Relaxed structures from a DFT study of interstitial H near the interface of Al2O3 on GaN(0001)

They can include metastable forms and reference structures, such as a clean host or a free molecule. Learned potentials proposed many of the starting structures, and made any amorphous part.

A periodic cell (Al104Ga150H9N150O158, charge +1), relaxed in HSE06:
571
Lattice="11.037 11.47 0 -11.92 11.47 0 -0.3313 -0.3754 23.6772" pbc="T T T"
N -3.612 5.501 0.038
N 0.796 10.089 0.036
N 0.358 21.557 0.041
N 2.546 3.993 0.068
N -0.519 4.788 0.105
N -4.511 8.56 0.149
N -3.152 13.929 0.137
N 8.301 13.924 0.117
N 2.091 15.475 0.081
N -0.949 16.257 0.141
N -4.035 16.971 0.066
N 0.339 1.686 0.196
N 4.751 6.268 0.177
N 6.964 8.551 0.156
N -7.566 9.376 0.183
N 3.906 9.365 0.184
N -5.372 11.65 0.238
N 6.101 11.641 0.235
N -0.096 13.158 0.203
N 4.312 17.74 0.166
N 1.69 7.061 0.251
N -1.43 7.837 0.291
N -2.318 10.891 0.282
N 9.156 10.88 0.293
N 1.251 18.536 0.262
N -1.864 19.301 0.303
Ga -8.93 10.628 0.745
Ga 2.547 10.629 0.74
Ga -6.75 12.952 0.682
Ga 4.722 12.954 0.671
Ga -9.767 13.665 0.711
Ga 1.726 13.664 0.705
Ga -4.536 15.212 0.695
Ga 6.918 15.211 0.669
Ga 3.876 15.943 0.749
Ga -1.003 3.016 0.762
Ga 1.226 5.242 0.786
Ga -1.896 6.005 0.793
Ga -4.916 6.753 0.767
Ga 3.482 7.578 0.821
Ga 0.346 8.358 0.831
Ga -5.801 9.832 0.828
Ga 5.669 9.829 0.826
Ga -0.507 11.338 0.8
Ga -1.422 14.482 0.794
Ga -7.603 15.949 0.763
Ga 0.799 16.716 0.812
Ga -2.323 17.475 0.823
Ga -5.357 18.22 0.78
Ga 3.049 19.048 0.818
Ga -0.091 19.828 0.845
Ga -0.955 22.806 0.801
Ga -2.788 9.086 0.884
Ga 8.687 9.077 0.892
Ga -3.607 12.202 0.862
Ga 7.861 12.2 0.854
N 2.116 2.205 2.675
N -0.973 2.977 2.715
N 4.311 4.492 2.718
N 1.234 5.263 2.731
N -1.861 6.019 2.746
N -4.945 6.794 2.728
N 6.534 6.788 2.738
N -8.933 10.631 2.707
N 2.543 10.626 2.705
N -0.522 11.379 2.742
N -6.733 12.919 2.666
N 4.746 12.916 2.661
N 1.676 13.676 2.675
N -1.41 14.448 2.74
N -4.52 15.202 2.686
N 6.957 15.204 2.671
N 3.868 15.967 2.712
N -0.963 22.847 2.742
N 3.44 7.566 2.757
N 0.357 8.334 2.766
N -2.753 9.097 2.806
N 8.726 9.091 2.813
N -5.827 9.863 2.763
N 5.65 9.857 2.762
N -3.628 12.167 2.786
N 7.85 12.164 2.779
N 0.793 16.739 2.752
N -2.3 17.488 2.769
N 3.001 19.041 2.755
N -0.082 19.806 2.777
Ga -8.485 12.411 3.348
Ga 2.995 12.409 3.341
Ga -6.276 14.69 3.342
Ga 5.201 14.69 3.327
Ga 0.353 1.702 3.357
Ga 2.55 3.981 3.361
Ga -0.533 4.754 3.378
Ga -3.635 5.504 3.351
Ga 4.765 6.279 3.361
Ga 1.674 7.046 3.388
Ga -1.418 7.807 3.384
Ga -4.519 8.573 3.404
Ga 6.957 8.572 3.408
Ga -7.605 9.363 3.373
Ga 3.87 9.362 3.37
Ga 0.799 10.115 3.4
Ga -2.295 10.887 3.402
Ga 9.181 10.886 3.398
Ga -5.408 11.66 3.373
Ga 6.067 11.659 3.364
Ga -0.08 13.169 3.365
Ga -3.186 13.958 3.381
Ga 8.287 13.96 3.363
Ga 2.114 15.45 3.363
Ga -0.968 16.225 3.4
Ga -4.074 16.974 3.37
Ga 4.326 17.748 3.356
Ga 1.239 18.519 3.399
Ga -1.856 19.278 3.399
Ga 0.358 21.588 3.405
N 0.349 1.697 5.316
N 2.542 3.987 5.321
N -0.533 4.753 5.333
N -3.63 5.521 5.304
N 4.759 6.292 5.315
N 1.665 7.044 5.338
N -1.416 7.812 5.334
N -4.513 8.593 5.347
N 6.967 8.589 5.349
N -7.612 9.361 5.326
N 3.866 9.359 5.321
N 0.784 10.11 5.343
N -2.295 10.887 5.349
N 9.187 10.883 5.346
N -5.404 11.658 5.323
N 6.076 11.655 5.313
N -8.494 12.411 5.309
N 2.983 12.409 5.3
N -0.092 13.166 5.322
N -3.18 13.945 5.337
N 8.3 13.944 5.32
N -6.277 14.698 5.302
N 5.201 14.698 5.288
N 2.099 15.456 5.322
N -4.071 16.989 5.321
N 4.317 17.764 5.31
N 1.225 18.516 5.346
N -1.854 19.281 5.347
N 0.347 21.58 5.349
N -0.974 16.222 5.351
Ga 4.314 4.505 5.93
Ga -4.948 6.798 5.943
Ga 3.432 7.571 5.949
Ga 4.745 12.921 5.942
Ga 6.964 15.212 5.94
Ga 3.875 15.973 5.923
Ga -0.087 -0.08 5.989
Ga 2.103 2.206 5.973
Ga -0.971 2.968 5.97
Ga 1.224 5.265 5.982
Ga -1.868 6.028 5.954
Ga 6.529 6.799 5.953
Ga -8.044 7.57 5.953
Ga 0.344 8.325 5.979
Ga -2.733 9.095 5.969
Ga 8.746 9.094 5.973
Ga -5.845 9.873 5.961
Ga 5.634 9.874 5.954
Ga -8.932 10.633 5.978
Ga 2.545 10.634 5.97
Ga -0.528 11.39 5.991
Ga -3.632 12.154 5.965
Ga 7.846 12.155 5.953
Ga -6.734 12.923 5.957
Ga 1.665 13.674 5.974
Ga -1.408 14.435 5.983
Ga -4.514 15.212 5.959
Ga 0.787 16.733 5.992
Ga -2.307 17.497 5.969
Ga -0.094 19.794 5.989
N 2.093 2.207 7.939
N -0.963 2.958 7.933
N -4.07 3.745 7.888
N 4.31 4.517 7.878
N -1.874 6.027 7.903
N -4.941 6.818 7.887
N 6.535 6.819 7.899
N -8.054 7.579 7.904
N 3.425 7.579 7.901
N 0.344 8.32 7.933
N -2.717 9.098 7.918
N -5.852 9.887 7.912
N 5.629 9.886 7.9
N -8.945 10.635 7.931
N 2.531 10.636 7.918
N -11.993 11.379 7.947
N -0.52 11.383 7.947
N -3.636 12.145 7.922
N 7.849 12.142 7.905
N -6.75 12.929 7.912
N 4.731 12.925 7.889
N 1.652 13.675 7.934
N -1.405 14.426 7.944
N -4.514 15.216 7.913
N 3.868 15.986 7.867
N -2.314 17.495 7.92
N -0.094 19.788 7.944
N -3.157 20.563 7.923
N 1.216 5.265 7.955
N 0.773 16.735 7.963
Ga -2.75 2.458 8.521
Ga 2.566 3.988 8.539
Ga -3.638 5.531 8.542
Ga -6.711 6.302 8.484
Ga 4.764 6.307 8.493
Ga -4.502 8.617 8.505
Ga 6.974 8.625 8.51
Ga -7.619 9.364 8.544
Ga 3.861 9.373 8.533
Ga 6.066 11.677 8.544
Ga -3.185 13.928 8.539
Ga -6.292 14.716 8.512
Ga 5.19 14.708 8.495
Ga 2.128 15.452 8.541
Ga 0.341 1.676 8.616
Ga -0.579 4.758 8.566
Ga 1.673 7.065 8.564
Ga -1.417 7.793 8.572
Ga -10.69 10.087 8.61
Ga 0.788 10.092 8.603
Ga -2.287 10.885 8.571
Ga 9.191 10.884 8.565
Ga -5.414 11.674 8.558
Ga -8.506 12.408 8.581
Ga 2.98 12.408 8.579
Ga -0.093 13.145 8.628
Ga -1.017 16.223 8.579
Ga -4.079 17.008 8.555
Ga 1.234 18.529 8.577
Ga -1.855 19.263 8.582
N -6.698 6.322 10.407
N 4.775 6.326 10.423
N -4.492 8.669 10.437
N 6.984 8.678 10.443
N 5.186 14.729 10.42
N -2.751 2.461 10.456
N 2.594 3.986 10.509
N -0.61 4.759 10.539
N -3.667 5.535 10.5
N 1.692 7.041 10.548
N -1.415 7.763 10.525
N -7.633 9.378 10.493
N 3.849 9.387 10.473
N -2.27 10.899 10.519
N 9.22 10.889 10.511
N -5.453 11.723 10.523
N 6.042 11.722 10.49
N 2.955 12.407 10.535
N -3.188 13.935 10.478
N -6.302 14.739 10.456
N 2.153 15.452 10.503
N -4.113 17.015 10.518
N -1.849 19.228 10.538
N 0.334 1.646 10.625
N -10.672 10.025 10.58
N 0.798 10.035 10.566
N -8.537 12.414 10.556
N -0.1 13.117 10.627
N -1.052 16.22 10.555
N 1.253 18.503 10.564
Ga -4.094 3.727 11.038
Ga 1.21 5.234 10.99
Ga -4.526 15.204 11.038
Ga 0.777 16.689 11.003
Ga -1.026 2.946 11.111
Ga 4.361 4.578 11.093
Ga -4.964 6.867 11.055
Ga 6.509 6.888 11.064
Ga -7.989 7.579 11.091
Ga 3.48 7.604 11.073
Ga -2.708 9.117 11.077
Ga 8.771 9.115 11.078
Ga -5.847 9.908 11.056
Ga 5.625 9.934 11.06
Ga 7.835 12.147 11.149
Ga -6.79 13.004 11.132
Ga -1.45 14.406 11.141
Ga 3.932 16.027 11.062
Ga 2.088 2.237 11.184
Ga 0.332 8.258 11.23
Ga -8.943 10.62 11.21
Ga 2.534 10.626 11.2
Ga -3.642 12.15 11.165
Ga 4.708 12.996 11.16
Ga 1.68 13.691 11.206
Ga -1.957 6.035 11.266
Ga -11.996 11.272 11.282
Ga -0.516 11.282 11.287
Ga -2.39 17.498 11.269
Ga -0.103 19.71 11.252
H -3.631 12.121 12.705
H 7.886 12.088 12.684
O 1.125 5.027 12.823
O -4.887 7.377 12.818
O 6.578 7.404 12.829
O 0.64 16.501 12.835
O -7.6 7.474 12.894
O 3.863 7.539 12.877
O -2.416 8.99 12.906
O -6.132 9.93 12.878
O 5.321 10.008 12.879
O 4.381 13.391 12.939
O -4.616 14.863 12.871
O 6.875 14.859 12.864
O 4.311 16.226 12.909
O -2.839 20.432 12.907
O -1.088 3.022 13.031
O -7.2 13.527 12.956
O -7.198 16.265 12.977
O 1.883 2.452 13.098
O -2.481 6.154 13.108
O 0.232 7.902 13.129
O -0.26 10.733 13.086
O -8.889 10.913 13.116
O 2.548 10.852 13.084
O 1.397 13.937 13.051
O -1.54 14.476 13.082
O -2.906 17.607 13.132
O -0.668 22.164 13.074
O -0.212 19.33 13.177
Al 0.512 3.575 13.733
Al -3.331 7.689 13.651
Al 5.166 14.773 13.739
Al -3.782 19.156 13.654
Al -6.159 8.303 13.806
Al 5.29 8.403 13.803
Al -6.258 14.874 13.771
Al 0.059 15.058 13.787
Al -2.751 2.923 13.863
Al 3.989 6.132 13.924
Al 0.829 6.415 13.887
Al -7.287 10.747 13.949
Al 4.15 10.903 13.941
Al -3.206 14.372 13.893
Al 3.575 17.5 13.926
Al 0.388 17.842 13.942
Al -1.349 20.678 14.045
Al -0.922 9.224 14.051
Al -8.608 13.618 14.115
Al -10.389 11.193 14.319
Al 1.124 11.159 14.291
Al 2.386 13.882 14.547
O -0.377 5.464 14.738
O -3.282 12.787 14.733
O 8.167 12.801 14.684
O 2.402 6.209 14.769
O -0.749 16.709 14.825
O 1.976 17.651 14.766
Al -2.154 5.766 14.905
O -4.52 8.594 14.855
O 6.963 8.627 14.851
Al -2.598 17.209 14.909
O 0.311 0.87 15.047
O 5.08 6.888 15.042
O -7.213 9.341 14.99
O 4.223 9.419 14.973
O -6.454 11.94 14.951
O 5.082 11.931 15.021
O 3.675 15.067 15.002
O -6.383 6.814 15.053
O -1.899 7.673 15.089
O -7.78 14.904 15.07
O -2.297 19.085 15.099
O -2.464 4.014 15.175
O 0.711 9.659 15.229
O 9.433 10.226 15.186
O -2.035 10.258 15.215
O 2.593 12.224 15.218
O -0.032 12.275 15.158
O -5.235 14.427 15.21
O 6.215 14.454 15.226
O -2.953 15.491 15.187
Al -1.779 11.978 15.348
Al 9.616 11.955 15.309
O -8.928 12.27 15.254
O 0.268 21.159 15.255
O 0.897 14.629 15.365
O 0.814 3.422 15.466
Al -4.921 12.601 15.543
Al 6.568 12.652 15.582
O -3.948 5.917 15.657
O -4.423 17.395 15.686
Al -3.495 9.597 15.934
Al 7.957 9.639 15.94
Al -4.966 7.29 16.127
Al 6.488 7.327 16.116
Al -3.985 4.205 16.299
Al -4.459 15.675 16.305
Al -0.127 4.82 16.439
Al 0.393 2.001 16.492
Al 2.358 6.405 16.539
O -4.268 11.055 16.508
O 7.291 11.115 16.549
Al -7.452 12.289 16.509
Al 4.053 12.291 16.506
Al 1.968 17.927 16.517
Al 0.169 13.441 16.632
Al -0.618 16.517 16.625
Al -7.414 9.104 16.678
Al 4.018 9.112 16.655
Al 3.923 15.417 16.733
O -1.269 1.376 16.812
O -8.911 8.19 16.832
O 2.513 8.158 16.847
O -1.609 12.909 16.822
Al -7.622 15.315 16.79
O -1.728 5.764 16.934
Al 0.976 9.16 16.885
O 0.3 17.932 16.913
Al 0.531 20.561 16.887
O 0.76 6.177 17.031
Al -1.849 7.545 17.016
O -2.202 17.292 16.964
Al -2.312 19.074 17.007
O -3.502 8.245 17.09
O 7.962 8.276 17.081
O -5.809 12.874 17.155
O 5.705 12.89 17.207
O 5.3 8.031 17.346
O 3.377 13.825 17.289
O 3.254 5.158 17.435
O -6.152 8.016 17.354
O -0.686 8.842 17.418
O -7.527 10.721 17.439
O 3.952 10.721 17.447
O -6.019 15.898 17.38
O 5.493 15.98 17.376
O 2.8 16.669 17.422
O -1.152 20.351 17.43
O -8.171 13.747 17.511
O -0.481 15.011 17.51
O -0.169 3.441 17.642
H -9.619 12.958 17.574
O -2.976 3.773 17.789
O -10.514 12.604 17.782
O -3.421 15.285 17.785
Al -4.786 11.81 18.033
Al -2.361 13.922 18.018
Al -1.863 2.448 18.071
Al 6.732 11.847 18.079
O 1.041 12.861 18.113
O -9.915 9.807 18.485
O 1.555 9.867 18.471
Al -2.395 5.324 18.667
O -3.439 12.631 18.718
Al -2.842 16.828 18.699
O 8.068 12.654 18.805
O -1.77 7.184 18.977
Al 2.876 13.793 18.983
O -2.214 18.694 19.006
Al -6.398 7.658 19.073
Al 5.06 7.672 19.069
Al -1.209 9.285 19.09
Al -1.664 20.723 19.12
O -5.596 10.793 19.227
O 5.904 10.789 19.228
Al -10.405 11.371 19.208
Al 1.078 11.455 19.205
Al -5.968 16.143 19.181
Al 5.467 16.098 19.198
O -2.804 10.107 19.344
Al -7.419 10.621 19.336
Al 4.081 10.645 19.34
O -0.642 11.007 19.283
Al -8.368 13.847 19.345
O -1.077 22.45 19.293
O 2.163 3.591 19.373
Al 2.917 5.309 19.356
O -6.823 5.998 19.432
O 4.664 5.99 19.416
O -7.735 8.789 19.413
O 3.731 8.801 19.414
O 8.681 10.098 19.383
Al -0.137 14.922 19.385
O 1.69 15.133 19.353
O -1.207 16.424 19.448
Al 2.497 16.77 19.379
Al 0.286 3.464 19.451
O 1.684 6.628 19.496
O -8.62 12.049 19.538
O -1.379 13.657 19.501
O 1.236 18.091 19.469
O -0.841 2.097 19.562
O -0.813 4.919 19.561
Al 1.929 8.442 19.647
O 2.947 12.072 19.589
O -3.931 5.198 19.701
Al 9.416 11.924 19.709
Al -2.072 11.954 19.662
O 4.369 14.744 19.676
O -4.355 16.694 19.717
Al 1.501 19.881 19.664
Al -0.198 6.647 19.798
O -6.914 14.748 19.779
Al -0.632 18.119 19.821
O -4.986 8.107 19.946
O 6.484 8.095 19.943
Al -4.377 9.699 19.867
Al 7.098 9.688 19.875
O 0.107 8.492 20.059
O -0.327 19.953 20.093
O -10.359 11.167 21.137
O 1.128 11.195 21.128
O 0.551 3.632 21.333
O 3.088 5.098 21.285
O -7.532 10.624 21.289
O 3.968 10.616 21.309
O 0.096 15.085 21.313
O 2.612 16.594 21.304
O -2.581 12.092 21.406
O 8.87 12.076 21.436
O -5.134 13.529 21.413
O 6.286 13.55 21.357
O -8.507 13.73 21.417
O -9.437 8.642 21.475
O 2.027 8.659 21.465
O 2.964 13.749 21.546
O 5.372 16.24 21.535
O -2.522 3.844 21.592
Al -3.87 5.128 21.64
O -0.678 6.343 21.565
O -4.238 9.768 21.634
O 7.229 9.753 21.643
Al 4.802 14.411 21.565
O -2.939 15.332 21.604
O -6.068 16.277 21.602
O -1.137 17.779 21.564
O -3.453 6.923 21.725
O -6.647 7.643 21.743
O 4.82 7.642 21.743
O -1.447 9.265 21.738
Al -8.787 11.892 21.701
Al 2.719 11.922 21.669
Al -6.555 14.456 21.662
Al -4.282 16.618 21.687
O -3.892 18.401 21.738
Al 0.47 9.597 21.762
O -1.892 20.722 21.753
Al 0.026 21.038 21.774
Al 2.244 3.641 21.866
Al -0.88 4.54 21.883
Al -4.84 8.071 21.89
Al 6.626 8.066 21.897
Al -3.518 13.6 21.931
Al 7.9 13.593 21.907
Al 1.798 15.105 21.867
Al -1.294 15.986 21.939
Al 4.489 5.899 21.995
Al -7.812 8.999 22.007
Al 3.653 9.005 22.006
Al 4.044 17.361 21.98
Al -1.845 7.53 22.142
Al -2.709 10.475 22.141
Al 8.755 10.458 22.156
Al -2.283 18.99 22.157
H -0.017 1.289 22.854
H 1.347 6.724 22.91
H 5.808 11.237 22.894
H -5.653 11.251 22.897
H -0.452 12.767 22.861
H 0.913 18.185 22.921
N -8.823 11.994 23.643
N 2.655 11.981 23.648
N -6.65 14.341 23.662
N 4.82 14.338 23.654
